Relaxed surfaces of B3TiNbSn (P-6m2)

Miller indices refer to the conventional cell with roughly a = 3.1 Å, c = 17.5 Å. A slab's termination, or an adsorbate's site, needn't be the most stable one. Unless it was free, the lattice is the bulk crystal's, which may come from another functional.

A (0001) slab (6 B, 2 Nb, 2 Sn and 2 Ti atoms), relaxed in r2SCAN:
12
Lattice="3.1032 0 0 -1.5516 2.6875 0 0 0 29.0099" pbc="T T F"
Sn 0 1.792 7.2
Nb 0 0 9.728
B 1.552 0.896 11.317
B 0 1.792 11.322
Ti 0 0 12.897
B 1.552 0.896 14.505
B 0 1.792 14.505
Ti 0 0 16.113
B 1.552 0.896 17.693
B 0 1.792 17.687
Nb 0 0 19.282
Sn 0 1.792 21.81

A (11-22) slab (48 B, 16 Nb, 16 Sn and 16 Ti atoms), relaxed in r2SCAN:
96
Lattice="5.375 0 0 0 17.4304 0 0 0 28.0012" pbc="T T F"
Sn 1.836 10.295 6.823
Nb 0.025 12.57 7.787
Sn 4.471 9.822 8.128
B 3.592 13.93 8.134
B 1.817 13.935 8.156
Ti 0.008 15.486 8.506
B 1.836 16.974 8.85
B 3.564 16.973 8.853
Ti 0.017 1.041 9.113
Sn 1.745 6.389 9.223
Nb 2.693 12.067 9.157
B 1.826 2.621 9.37
B 3.603 2.637 9.383
Nb 0.049 4.021 9.563
B 0.9 13.616 9.628
B 4.488 13.614 9.625
Sn 1.702 9.317 9.858
Ti 2.697 15.121 9.94
B 0.901 16.677 10.297
B 4.494 16.675 10.297
Ti 2.701 0.817 10.578
Nb 5.372 11.667 10.702
B 0.909 2.331 10.87
B 4.492 2.328 10.872
Sn 4.41 6.297 10.908
Nb 2.699 3.93 11.061
B 1.79 13.219 11.102
B 3.586 13.212 11.096
Ti 0.003 14.784 11.466
Sn 4.436 9.076 11.659
B 1.797 16.369 11.785
B 3.591 16.368 11.787
Ti 0.005 0.524 12.107
Nb 2.679 11.295 12.244
B 1.793 2.107 12.383
B 3.587 2.113 12.387
Nb 5.374 3.686 12.637
B 0.891 12.877 12.6
B 4.478 12.877 12.598
Sn 1.769 5.973 12.82
Ti 2.69 14.456 12.936
B 0.901 16.062 13.264
B 4.483 16.063 13.266
Sn 1.78 8.75 13.424
Ti 2.691 0.242 13.593
Nb 5.373 10.983 13.79
B 0.891 1.828 13.903
B 4.479 1.826 13.899
B 1.792 12.566 14.102
B 3.579 12.564 14.099
Nb 2.685 3.409 14.211
Ti 0.004 14.15 14.408
Sn 4.468 5.642 14.577
B 1.796 15.759 14.735
B 3.588 15.76 14.737
Ti 0.002 17.366 15.065
Sn 4.456 8.419 15.181
B 1.791 1.515 15.403
B 3.578 1.515 15.401
Nb 2.686 10.705 15.364
B 0.9 12.279 15.614
B 4.481 12.284 15.618
Nb 5.366 3.097 15.757
Ti 2.693 13.868 15.894
B 0.904 15.454 16.214
B 4.484 15.454 16.216
Sn 1.748 5.316 16.342
Ti 2.69 17.038 16.535
B 0.898 1.18 16.906
B 4.478 1.173 16.899
Nb 0.011 10.462 16.94
Sn 1.723 8.095 17.093
B 1.804 12.064 17.129
B 3.596 12.06 17.132
Nb 2.685 2.725 17.299
Ti 0.013 13.575 17.423
B 1.806 15.147 17.704
B 3.589 15.145 17.704
Sn 4.39 5.075 18.143
Ti 0.009 16.702 18.061
B 1.801 0.777 18.376
B 3.588 0.776 18.373
Nb 2.737 10.371 18.438
B 0.916 11.755 18.618
B 4.513 11.771 18.631
Nb 0.005 2.325 18.844
Sn 4.432 8.003 18.778
Ti 2.704 13.351 18.889
B 0.876 14.849 19.148
B 4.523 14.849 19.151
Ti 2.696 16.336 19.495
B 4.505 0.456 19.845
B 0.904 0.462 19.867
Sn 1.783 4.569 19.874
Nb 2.712 1.821 20.214
Sn 4.524 4.097 21.178

A (11-20) slab (42 B, 14 Nb, 14 Sn and 14 Ti atoms), relaxed in r2SCAN:
84
Lattice="5.375 0 0 0 17.1519 0 0 0 24.0897" pbc="T T F"
Sn 1.696 7.033 6.852
Sn 1.696 10.118 6.852
Nb 0.046 4.611 7.409
Nb 0.046 12.541 7.409
B 1.836 0 7.54
B 3.563 0 7.544
Ti 0.016 1.551 7.509
B 1.823 3.177 7.457
B 3.604 3.194 7.462
B 1.823 13.974 7.457
B 3.604 13.958 7.462
Ti 0.016 15.601 7.509
Sn 4.417 7.118 8.421
Sn 4.417 10.034 8.421
Nb 2.705 4.773 8.87
Nb 2.705 12.379 8.87
B 0.904 0 9.012
B 4.497 0 9.012
Ti 2.7 1.611 8.972
B 0.908 3.163 8.978
B 4.492 3.159 8.98
B 0.908 13.989 8.978
B 4.492 13.993 8.98
Ti 2.7 15.541 8.972
Sn 1.752 7.142 10.267
Sn 1.752 10.01 10.267
B 1.799 0 10.534
B 3.594 0 10.533
Ti 0.006 1.625 10.537
B 1.792 3.234 10.506
B 3.59 3.236 10.507
Nb 5.365 4.843 10.457
Nb 5.365 12.309 10.457
B 1.792 13.918 10.506
B 3.59 13.916 10.507
Ti 0.006 15.527 10.537
B 0.906 0 12.045
B 4.484 0 12.045
Ti 2.696 1.635 12.045
B 0.894 3.248 12.045
B 4.48 3.254 12.045
Nb 2.676 4.869 12.045
Sn 4.46 7.14 12.045
Sn 4.46 10.012 12.045
Nb 2.676 12.283 12.045
B 0.894 13.904 12.045
B 4.48 13.898 12.045
Ti 2.696 15.517 12.045
B 1.799 0 13.556
B 3.594 0 13.556
Ti 0.006 1.625 13.552
B 1.792 3.234 13.584
B 3.59 3.236 13.583
Nb 5.365 4.843 13.633
Nb 5.365 12.309 13.633
B 1.792 13.918 13.584
B 3.59 13.916 13.583
Ti 0.006 15.527 13.552
Sn 1.752 7.142 13.823
Sn 1.752 10.01 13.823
B 0.904 0 15.077
B 4.497 0 15.078
Ti 2.7 1.611 15.118
B 0.908 3.163 15.112
B 4.492 3.159 15.11
B 0.908 13.989 15.112
B 4.492 13.993 15.11
Ti 2.7 15.541 15.118
Nb 2.705 4.773 15.219
Nb 2.705 12.379 15.219
Sn 4.417 7.118 15.669
Sn 4.417 10.034 15.669
B 1.836 0 16.549
B 3.563 0 16.546
Ti 0.016 1.551 16.581
B 1.823 3.177 16.633
B 3.604 3.194 16.628
B 1.823 13.974 16.633
B 3.604 13.958 16.628
Ti 0.016 15.601 16.581
Nb 0.046 4.611 16.681
Nb 0.046 12.541 16.681
Sn 1.696 7.033 17.237
Sn 1.696 10.118 17.237

A (10-13) slab (30 B, 10 Nb, 10 Sn and 10 Ti atoms), relaxed in r2SCAN with the first 19 atoms held:
60
Lattice="3.1032 0 0 1.5516 18.9524 0 0 0 26.812" pbc="T T F"
B 3.103 13.998 11.315
Sn 3.103 2.628 11.909
B 1.552 13.617 12.125
Ti 3.103 11.786 12.254
B 1.552 9.977 12.394
Nb 1.552 18.696 12.533
B 3.103 16.876 12.667
Sn 3.103 5.273 13.152
B 3.103 9.601 13.207
Nb 1.552 7.776 13.339
B 1.552 16.49 13.476
Ti 3.103 14.686 13.618
B 1.552 12.855 13.747
Sn 1.552 1.485 14.341
B 3.103 12.474 14.558
Ti 1.552 10.642 14.687
B 3.103 8.834 14.826
Nb 3.103 17.553 14.965
B 1.552 15.733 15.1
Ti 3.103 13.953 7.59
B 1.552 12.308 7.659
Nb 3.103 1.857 7.838
Sn 3.103 7.699 7.78
B 1.552 0.151 7.917
B 3.103 11.854 8.256
Nb 1.552 10.114 8.516
B 1.552 18.636 8.52
Sn 1.552 3.984 8.868
B 1.552 15.1 8.926
Ti 3.103 16.916 8.87
B 3.103 14.728 9.721
Ti 1.552 12.918 9.894
B 3.103 11.113 9.982
Nb 1.552 0.909 10.144
B 1.552 18 10.26
Sn 1.552 6.484 10.377
B 1.552 10.729 10.772
Nb 3.103 8.898 10.874
B 3.103 17.62 11.052
Ti 1.552 15.812 11.199
B 1.552 8.428 15.627
Nb 3.103 6.602 15.709
Sn 1.552 4.021 15.777
B 3.103 15.365 15.902
Ti 1.552 13.565 15.977
B 3.103 11.737 16.157
B 1.552 11.374 16.975
Sn 3.103 0.314 17.121
Ti 3.103 9.49 17.062
B 1.552 7.695 17.312
Nb 1.552 16.405 17.393
B 3.103 14.657 17.63
B 3.103 7.247 17.974
Nb 1.552 5.535 18.113
B 1.552 14.21 18.241
Ti 3.103 12.532 18.344
Sn 3.103 3.016 18.594
B 1.552 10.651 18.649
B 3.103 10.415 19.089
Sn 3.103 17.576 19.67

A (11-23) slab (48 B, 16 Nb, 16 Sn and 16 Ti atoms), relaxed in r2SCAN with the first 36 atoms held:
96
Lattice="5.375 0 0 2.6875 17.7724 0 0 0 26.5115" pbc="T T F"
B 7.167 13.484 11.049
B 3.583 13.489 11.051
B 1.792 2.256 11.218
B 3.583 2.251 11.216
Sn 4.479 9.28 11.516
Ti 5.375 15.006 11.463
Nb 5.375 3.791 11.634
B 3.583 16.553 11.882
B 7.167 16.553 11.882
Nb 2.687 11.543 12.13
Sn 1.792 6.054 12.248
Ti 2.687 0.328 12.302
B 4.479 13.078 12.547
B 6.271 13.083 12.548
B 0.896 1.845 12.714
B 4.479 1.85 12.715
Sn 1.792 8.874 13.014
Ti 2.687 14.6 12.96
Nb 2.687 3.384 13.132
B 4.479 16.147 13.38
B 6.271 16.147 13.38
Nb 5.375 11.137 13.628
Sn 4.479 5.647 13.746
Ti 2.687 17.694 13.8
B 3.583 12.676 14.046
B 7.167 12.672 14.044
B 1.792 1.443 14.213
B 3.583 1.438 14.211
Sn 4.479 8.467 14.511
Ti 5.375 14.194 14.457
Nb 5.375 2.978 14.629
B 3.583 15.74 14.877
B 7.167 15.74 14.877
Nb 2.687 10.731 15.125
Sn 1.792 5.241 15.243
Ti 5.375 17.287 15.297
Sn 2.699 5.119 7.345
B 4.594 17.741 7.632
B 6.159 17.739 7.635
Nb 5.362 12.863 7.776
Ti 5.382 1.474 7.945
Sn 5.727 7.514 7.937
Sn 4.331 10.235 7.967
B 3.589 14.238 8.116
B 7.203 14.223 8.122
B 1.806 3.047 8.297
B 3.592 3.036 8.3
Ti 5.387 15.78 8.528
Nb 5.373 4.509 8.581
B 3.573 17.306 8.881
B 7.184 17.304 8.879
Nb 2.724 12.401 9.167
Ti 2.69 1.163 9.359
Sn 1.676 9.735 9.414
B 4.49 13.916 9.609
B 6.281 13.902 9.6
B 4.485 2.648 9.74
B 0.896 2.657 9.735
Ti 2.695 15.39 9.969
Nb 2.69 4.187 10.188
Sn 4.35 6.533 10.39
B 4.487 16.947 10.408
B 6.27 16.946 10.408
Nb 5.371 11.905 10.627
Ti 5.379 0.716 10.797
B 4.475 12.284 15.518
B 6.268 12.276 15.521
B 0.902 1.045 15.692
B 4.476 1.044 15.686
Ti 2.688 13.804 15.904
Nb 2.687 2.618 16.137
Sn 1.657 8.006 16.392
B 4.484 15.348 16.352
B 6.273 15.349 16.353
Nb 5.367 10.377 16.603
Ti 2.695 16.873 16.807
B 3.582 11.887 17.006
B 7.169 11.89 16.999
B 1.804 0.601 17.141
B 3.593 0.615 17.148
Sn 4.341 4.779 17.388
Ti 5.378 13.434 17.403
Nb 5.408 2.111 17.595
B 3.559 14.916 17.776
B 7.194 14.913 17.776
Nb 2.682 10.042 18.178
Ti 5.386 16.513 18.188
B 4.487 11.595 18.478
B 6.278 11.595 18.474
B 0.912 0.251 18.636
B 4.504 0.27 18.63
Ti 2.695 13.06 18.741
Sn 1.625 4.277 18.809
Sn 3.021 7.015 18.869
Nb 2.676 1.646 18.977
Sn 5.377 9.489 19.427

A (11-21) slab (42 B, 14 Nb, 14 Sn and 14 Ti atoms), relaxed in r2SCAN:
84
Lattice="5.375 0 0 2.6875 17.222 0 0 0 25.3339" pbc="T T F"
Sn 1.826 10.257 6.905
Nb 5.412 12.567 7.613
B 3.595 13.993 7.786
B 7.186 14.007 7.802
Ti 5.381 15.597 7.997
Sn 4.389 6.849 8.068
Sn 4.446 9.866 8.231
B 3.56 17.13 8.193
B 7.209 17.13 8.192
Ti 2.7 1.441 8.314
B 0.912 3.068 8.431
B 4.509 3.052 8.425
Nb 2.73 4.473 8.49
Nb 2.708 12.271 8.999
B 4.489 13.849 9.301
B 6.279 13.849 9.306
Ti 2.693 15.389 9.453
Sn 1.754 6.851 9.718
B 4.492 16.978 9.655
B 6.273 16.978 9.655
Ti 5.384 1.359 9.784
B 1.803 2.896 9.941
B 3.591 2.902 9.94
Nb 5.387 4.513 9.982
Sn 1.731 9.714 10.091
Nb 5.357 12.014 10.578
B 3.587 13.604 10.813
B 7.164 13.606 10.812
Ti 5.379 15.203 11.008
B 3.59 16.82 11.167
B 7.171 16.819 11.167
Ti 2.691 1.216 11.334
B 0.898 2.828 11.469
B 4.479 2.822 11.467
Nb 2.68 4.424 11.578
Sn 4.447 6.72 11.602
Sn 4.466 9.561 11.923
Nb 2.674 11.805 12.146
B 4.478 13.422 12.336
B 6.265 13.426 12.337
Ti 2.691 15.032 12.5
B 4.481 16.663 12.667
B 6.276 16.663 12.667
Ti 5.379 1.072 12.834
B 1.791 2.682 12.997
B 3.577 2.678 12.997
Nb 5.361 4.299 13.188
Sn 1.779 6.542 13.411
Sn 1.76 9.384 13.732
Nb 5.368 11.68 13.756
B 3.585 13.276 13.865
B 7.166 13.282 13.867
Ti 5.379 14.888 14
B 3.59 16.506 14.167
B 7.171 16.506 14.166
Ti 2.691 0.9 14.326
B 0.9 2.5 14.521
B 4.476 2.498 14.522
Nb 2.67 4.09 14.756
Sn 4.419 6.389 15.243
Nb 2.699 11.59 15.352
B 4.491 13.208 15.393
B 6.278 13.202 15.393
Ti 2.697 14.745 15.55
Sn 4.441 9.252 15.615
B 4.492 16.348 15.679
B 6.273 16.348 15.679
Ti 5.381 0.715 15.88
B 1.801 2.255 16.032
B 3.591 2.255 16.028
Nb 5.396 3.833 16.334
Nb 5.417 11.631 16.844
B 3.599 13.036 16.903
B 7.196 13.052 16.909
Ti 5.388 14.662 17.02
Sn 1.759 6.238 17.103
B 3.56 16.196 17.141
B 7.209 16.196 17.142
Ti 2.693 0.507 17.337
Sn 1.702 9.255 17.266
B 0.907 2.11 17.548
B 4.498 2.097 17.532
Nb 2.724 3.536 17.721
Sn 4.513 5.847 18.429

A (11-23) slab (48 B, 16 Nb, 16 Sn and 16 Ti atoms), relaxed in r2SCAN with the first 44 atoms held:
96
Lattice="5.375 0 0 2.6875 17.7724 0 0 0 28.9892" pbc="T T F"
Ti 5.375 14.194 11.829
Sn 4.479 8.467 11.882
Nb 5.375 2.978 12
B 3.583 15.74 12.248
B 7.167 15.74 12.248
Nb 2.687 10.731 12.497
Sn 1.792 5.241 12.614
Ti 5.375 17.287 12.668
B 4.479 12.265 12.913
B 6.271 12.27 12.914
B 0.896 1.032 13.08
B 4.479 1.037 13.081
Ti 2.687 13.787 13.326
Sn 1.792 8.061 13.38
Nb 2.687 2.571 13.498
B 4.479 15.334 13.746
B 6.271 15.334 13.746
Nb 5.375 10.324 13.994
Sn 4.479 4.835 14.112
Ti 2.687 16.881 14.166
B 3.583 11.864 14.412
B 7.167 11.859 14.41
B 1.792 0.631 14.579
B 3.583 0.626 14.577
Ti 5.375 13.381 14.824
Sn 4.479 7.655 14.877
Nb 5.375 2.165 14.995
B 3.583 14.928 15.243
B 7.167 14.928 15.243
Nb 2.687 9.918 15.491
Sn 1.792 4.428 15.609
Ti 5.375 16.474 15.663
B 4.479 11.452 15.908
B 6.271 11.457 15.909
B 0.896 0.219 16.075
B 4.479 0.224 16.076
Ti 2.687 12.974 16.321
Sn 1.792 7.248 16.375
Nb 2.687 1.759 16.493
B 4.479 14.521 16.741
B 6.271 14.521 16.741
Nb 5.375 9.511 16.989
Sn 4.479 4.022 17.107
Ti 2.687 16.068 17.161
Sn 1.894 10.063 6.983
Nb 5.408 12.179 8.077
Sn 4.476 9.418 8.319
B 3.597 13.526 8.479
B 7.19 13.535 8.508
Ti 5.376 15.069 8.934
Nb 2.697 11.634 9.442
B 3.557 16.552 9.369
B 7.203 16.554 9.37
Ti 2.691 0.284 9.753
Sn 1.744 8.777 10.002
B 4.49 13.136 9.956
B 6.276 13.139 9.963
B 0.896 1.894 10.169
B 4.492 1.877 10.168
Ti 2.694 14.627 10.343
Nb 2.707 3.265 10.568
Sn 4.355 5.696 10.849
B 4.489 16.157 10.788
B 6.269 16.157 10.787
Nb 5.372 11.132 10.964
Ti 2.692 17.706 11.174
B 3.587 12.67 11.417
B 7.166 12.673 11.424
B 1.794 1.409 11.607
B 3.583 1.408 11.605
B 1.794 11.08 17.382
B 3.583 11.081 17.384
B 4.478 17.589 17.566
B 6.275 17.591 17.572
Ti 5.38 12.556 17.815
Nb 5.372 1.357 18.026
Sn 4.355 6.794 18.14
B 3.582 14.104 18.202
B 7.176 14.105 18.201
Nb 2.707 9.225 18.421
Ti 5.382 15.635 18.647
B 4.492 10.612 18.822
B 6.271 10.596 18.82
Sn 1.744 3.712 18.987
B 3.588 17.123 19.026
B 7.178 17.125 19.033
Ti 2.691 12.206 19.236
Nb 2.697 0.855 19.547
B 4.515 13.707 19.619
B 6.244 13.709 19.62
Ti 2.688 15.193 20.055
B 4.503 16.727 20.481
B 6.284 16.735 20.51
Sn 4.476 3.072 20.67
Nb 5.408 0.31 20.912
Sn 1.894 2.426 22.006

A (10-10) slab (30 B, 10 Nb, 10 Sn and 10 Ti atoms), relaxed in r2SCAN with the first 28 atoms held:
60
Lattice="3.1032 0 0 0 17.1519 0 0 0 29.1132" pbc="T T F"
Ti 0 1.603 11.869
Nb 0 4.77 11.869
Nb 0 12.382 11.869
Ti 0 15.549 11.869
B 1.552 0 12.765
B 1.552 3.18 12.765
Sn 1.552 7.115 12.765
Sn 1.552 10.037 12.765
B 1.552 13.972 12.765
B 0 0 13.661
B 0 3.175 13.661
B 0 13.977 13.661
Ti 1.552 1.603 14.557
Nb 1.552 4.77 14.557
Nb 1.552 12.382 14.557
Ti 1.552 15.549 14.557
B 0 0 15.452
B 0 3.18 15.452
Sn 0 7.115 15.452
Sn 0 10.037 15.452
B 0 13.972 15.452
B 1.552 0 16.348
B 1.552 3.175 16.348
B 1.552 13.977 16.348
Ti 0 1.603 17.244
Nb 0 4.77 17.244
Nb 0 12.382 17.244
Ti 0 15.549 17.244
B 1.552 0 7.778
B 0 0 8.291
Sn 0 7.149 9.226
Sn 0 10.003 9.226
Ti 1.552 1.571 9.297
Ti 1.552 15.581 9.297
Nb 1.552 4.818 9.365
Nb 1.552 12.334 9.365
B 0 0 10.127
B 0 3.206 10.091
B 0 13.946 10.091
B 1.552 0 11.003
B 1.552 3.164 10.979
B 1.552 13.988 10.979
B 1.552 0 18.126
B 1.552 3.199 18.163
B 1.552 13.953 18.163
Sn 1.552 7.102 18.35
Sn 1.552 10.05 18.35
B 0 0 18.997
B 0 3.206 19.034
B 0 13.946 19.034
Ti 1.552 1.606 19.81
Ti 1.552 15.546 19.81
Nb 1.552 4.776 20.037
Nb 1.552 12.376 20.037
B 0 3.103 20.895
B 0 14.049 20.895
Sn 0 7.048 21.306
Sn 0 10.104 21.306
B 1.552 3.109 21.435
B 1.552 14.043 21.435

A (10-11) slab (30 B, 10 Nb, 10 Sn and 10 Ti atoms), relaxed in r2SCAN with the first 21 atoms held:
60
Lattice="3.1032 0 0 1.5516 17.3612 0 0 0 27.7098" pbc="T T F"
B 1.552 2.443 11.568
Sn 3.103 9.361 11.745
Ti 1.552 14.946 11.714
Ti 3.103 0.751 12.21
B 3.103 13.249 12.355
Nb 3.103 3.88 12.7
B 3.103 16.391 12.847
B 1.552 13.115 13.24
B 1.552 2.171 13.339
B 1.552 16.252 13.732
Sn 1.552 6.058 13.948
Nb 3.103 11.401 13.878
B 3.103 2.027 14.223
Sn 1.552 8.945 14.401
Ti 3.103 14.53 14.369
Ti 1.552 0.335 14.865
B 1.552 12.833 15.01
Nb 1.552 3.464 15.355
B 1.552 15.974 15.502
B 3.103 12.699 15.895
B 3.103 1.755 15.994
Nb 3.103 4.689 7.624
Sn 1.552 7.057 7.907
B 3.103 17.197 7.9
B 1.552 3.064 8.13
B 1.552 13.846 8.118
B 1.552 17.067 8.382
Sn 1.552 9.907 8.478
Nb 3.103 12.331 8.585
B 3.103 2.823 8.892
Ti 3.103 15.243 9.07
Ti 1.552 1.2 9.63
B 1.552 13.629 9.802
Nb 1.552 4.365 10.096
B 1.552 16.785 10.192
B 3.103 13.483 10.636
B 3.103 2.614 10.706
Sn 3.103 6.558 11.056
B 3.103 16.65 11.076
Nb 1.552 11.749 11.227
B 3.103 15.831 16.351
Nb 1.552 10.949 16.524
Sn 3.103 5.636 16.796
B 1.552 1.642 16.877
Ti 1.552 14.124 16.989
Sn 3.103 8.495 17.423
Ti 1.552 17.269 17.444
B 3.103 12.409 17.614
Nb 3.103 3.046 18.067
B 3.103 15.559 18.11
B 1.552 12.295 18.461
B 1.552 1.392 18.717
B 1.552 15.441 18.981
Nb 3.103 10.72 19.329
B 3.103 1.129 19.446
Ti 3.103 13.66 19.584
Sn 1.552 5.064 19.705
Ti 3.103 16.904 19.936
B 1.552 12.123 20.156
Sn 1.552 8.169 20.287

A (10-12) slab (30 B, 10 Nb, 10 Sn and 10 Ti atoms), relaxed in r2SCAN with the first 23 atoms held:
60
Lattice="3.1032 0 0 0 17.9744 0 0 0 27.508" pbc="T T F"
B 1.552 13.065 11.568
B 1.552 1.69 11.759
Sn 0 5.718 12.082
Ti 0 17.896 12.143
B 0 12.802 12.424
B 1.552 16.099 12.519
Nb 1.552 11.012 12.802
Sn 0 8.506 12.956
Nb 0 2.944 13.091
B 0 15.831 13.374
B 1.552 1.159 13.47
Ti 1.552 14.034 13.749
B 0 12.261 14.133
B 0 0.886 14.323
Sn 1.552 4.914 14.647
Ti 1.552 17.093 14.708
B 1.552 11.998 14.989
B 0 15.296 15.084
Nb 0 10.208 15.367
Sn 1.552 7.703 15.52
Nb 1.552 2.141 15.655
B 1.552 15.028 15.938
B 0 0.356 16.034
Sn 0 10.389 7.286
Nb 1.552 12.802 7.735
B 1.552 17.566 7.748
Nb 0 4.45 8.147
B 0 17.395 8.239
B 1.552 2.782 8.444
Ti 1.552 15.585 8.74
Sn 1.552 6.678 8.913
B 0 13.877 9.079
B 0 2.447 9.166
Ti 1.552 0.726 9.644
B 1.552 13.611 9.892
Sn 1.552 9.358 10.029
B 0 16.889 9.987
Nb 0 11.804 10.187
Nb 1.552 3.808 10.579
B 1.552 16.62 10.829
B 0 1.977 10.926
Ti 0 14.829 11.222
Ti 0 13.242 16.284
B 1.552 11.446 16.702
B 1.552 0.096 16.88
Ti 0 16.286 17.193
Sn 0 4.087 17.523
B 0 11.176 17.528
B 1.552 14.509 17.61
Nb 1.552 9.368 17.96
Nb 0 1.305 18.233
Sn 0 6.891 18.525
B 0 14.26 18.452
Ti 1.552 12.475 18.749
B 1.552 17.562 18.679
B 0 10.699 19.31
B 0 17.198 19.362
Ti 1.552 15.564 19.614
B 1.552 10.535 19.819
Sn 1.552 2.801 20.316
